Relaxed structures from a DFT study of SiF4 adsorbed on bare InP(110)

They can include metastable forms and reference structures, such as a clean host or a free molecule. Learned potentials proposed many of the starting structures, and made any amorphous part.

A slab (F4In30P30Si), relaxed in r2SCAN+rVV10 with the first 24 atoms held:
65
Lattice="12.4857 0 0 0 11.7716 0 0 0 26" pbc="T T F"
P 2.082 1.655 5
P 6.243 1.657 5.001
P 10.404 1.655 5
P 2.081 7.543 5.002
P 6.243 7.545 5.001
P 10.405 7.543 5.002
In 0 0.414 5.651
In 4.163 0.413 5.651
In 8.323 0.413 5.651
In 0 6.3 5.651
In 4.162 6.301 5.651
In 8.323 6.301 5.651
In 2.083 2.927 7.23
In 6.243 2.928 7.231
In 10.403 2.927 7.23
In 2.08 8.813 7.234
In 6.243 8.815 7.232
In 10.406 8.813 7.234
P 0 4.403 7.308
P 4.162 4.407 7.311
P 8.323 4.407 7.311
P 0 10.293 7.313
P 4.161 10.292 7.313
P 8.325 10.292 7.313
In 0 0.01 9.392
In 4.162 0.011 9.391
In 8.324 0.011 9.39
P 2.081 1.509 9.39
P 6.243 1.509 9.388
P 10.405 1.509 9.391
In 0 5.89 9.39
In 4.158 5.898 9.388
In 8.328 5.898 9.388
P 2.078 7.395 9.392
P 6.243 7.391 9.386
P 10.408 7.395 9.392
In 6.244 2.934 11.54
P 0 4.403 11.472
P 4.157 4.404 11.462
P 8.329 4.404 11.463
In 2.083 8.818 11.548
In 6.243 8.816 11.535
In 10.403 8.818 11.548
P 0 10.293 11.473
P 4.164 10.294 11.466
P 8.322 10.295 11.466
In 2.08 2.92 11.554
In 10.406 2.92 11.555
In 0 0.413 13.139
In 4.167 0.403 13.144
In 8.32 0.403 13.145
In 0 6.301 13.128
In 4.146 6.292 13.123
In 8.341 6.292 13.124
P 2.084 1.651 13.786
P 6.243 1.675 13.763
P 10.402 1.652 13.787
P 2.079 7.546 13.783
P 6.243 7.516 13.752
P 10.407 7.547 13.783
F 4.963 10.368 15.181
F 7.548 10.374 15.175
Si 6.258 10.277 16.069
F 6.26 8.964 16.901
F 6.26 11.493 17.042

A slab (F4In30P30Si), relaxed in r2SCAN+rVV10 with the first 24 atoms held:
65
Lattice="12.4857 0 0 0 11.7716 0 0 0 26" pbc="T T F"
P 2.082 1.655 5
P 6.243 1.657 5.001
P 10.404 1.655 5
P 2.081 7.543 5.002
P 6.243 7.545 5.001
P 10.405 7.543 5.002
In 0 0.414 5.651
In 4.163 0.413 5.651
In 8.323 0.413 5.651
In 0 6.3 5.651
In 4.162 6.301 5.651
In 8.323 6.301 5.651
In 2.083 2.927 7.23
In 6.243 2.928 7.231
In 10.403 2.927 7.23
In 2.08 8.813 7.234
In 6.243 8.815 7.232
In 10.406 8.813 7.234
P 0 4.403 7.308
P 4.162 4.407 7.311
P 8.323 4.407 7.311
P 0 10.293 7.313
P 4.161 10.292 7.313
P 8.325 10.292 7.313
In 0 0.012 9.391
In 4.162 0.01 9.392
In 8.323 0.011 9.39
P 2.082 1.509 9.391
P 6.242 1.509 9.391
P 10.404 1.51 9.388
In 0.004 5.895 9.385
In 4.162 5.893 9.393
In 8.319 5.898 9.388
P 2.082 7.395 9.392
P 6.24 7.396 9.391
P 10.405 7.389 9.387
In 10.404 2.934 11.54
P 0.005 4.404 11.462
P 4.162 4.403 11.473
P 8.318 4.405 11.463
In 2.078 8.817 11.549
In 6.245 8.817 11.549
In 10.405 8.816 11.536
P 4.162 10.292 11.472
P 8.326 10.294 11.466
P 12.484 10.295 11.466
In 2.082 2.92 11.554
In 6.241 2.92 11.554
In 4.161 0.412 13.138
In 8.328 0.402 13.144
In 12.48 0.403 13.145
In 0.016 6.292 13.123
In 4.162 6.301 13.129
In 8.307 6.293 13.124
P 6.244 1.65 13.786
P 2.078 1.651 13.786
P 10.403 1.675 13.764
P 2.082 7.547 13.783
P 6.241 7.547 13.784
P 10.405 7.516 13.752
F 9.105 10.367 15.176
F 11.69 10.368 15.178
Si 10.396 10.272 16.067
F 10.396 8.961 16.9
F 10.395 11.488 17.041

A slab (F4In30P30Si), relaxed in r2SCAN+rVV10 with the first 24 atoms held:
65
Lattice="12.4857 0 0 0 11.7716 0 0 0 26" pbc="T T F"
P 2.082 1.655 5
P 6.243 1.657 5.001
P 10.404 1.655 5
P 2.081 7.543 5.002
P 6.243 7.545 5.001
P 10.405 7.543 5.002
In 0 0.414 5.651
In 4.163 0.413 5.651
In 8.323 0.413 5.651
In 0 6.3 5.651
In 4.162 6.301 5.651
In 8.323 6.301 5.651
In 2.083 2.927 7.23
In 6.243 2.928 7.231
In 10.403 2.927 7.23
In 2.08 8.813 7.234
In 6.243 8.815 7.232
In 10.406 8.813 7.234
P 0 4.403 7.308
P 4.162 4.407 7.311
P 8.323 4.407 7.311
P 0 10.293 7.313
P 4.161 10.292 7.313
P 8.325 10.292 7.313
P 6.236 7.34 9.346
In 0.003 0.019 9.395
In 4.157 0.03 9.39
In 8.337 0.053 9.363
P 2.079 1.524 9.398
P 6.242 1.532 9.398
P 10.417 1.534 9.399
In 4.133 5.872 9.402
In 8.344 5.882 9.393
In 12.484 5.851 9.414
P 2.066 7.379 9.392
P 10.419 7.378 9.39
In 6.263 8.889 11.36
P 8.35 10.31 11.387
P 4.146 4.4 11.498
P 8.318 4.411 11.491
P 12.469 4.361 11.509
In 2.089 8.819 11.531
In 10.419 8.835 11.514
P 0.014 10.301 11.472
P 4.163 10.306 11.451
In 2.082 2.873 11.61
In 6.234 2.909 11.593
In 10.374 2.865 11.622
In 0.001 6.293 13.117
In 8.489 6.299 13.126
In 12.468 0.388 13.191
In 4.02 6.267 13.175
In 8.22 0.239 13.25
In 4.215 0.299 13.277
P 6.245 7.445 13.512
P 10.336 1.547 13.819
P 2.096 1.581 13.821
P 6.242 1.676 13.799
P 2.029 7.596 13.806
P 10.459 7.622 13.8
F 7.204 9.993 14.362
F 4.932 10.337 14.86
Si 5.972 9.085 15.139
F 4.754 8.166 15.731
F 6.776 9.14 16.507
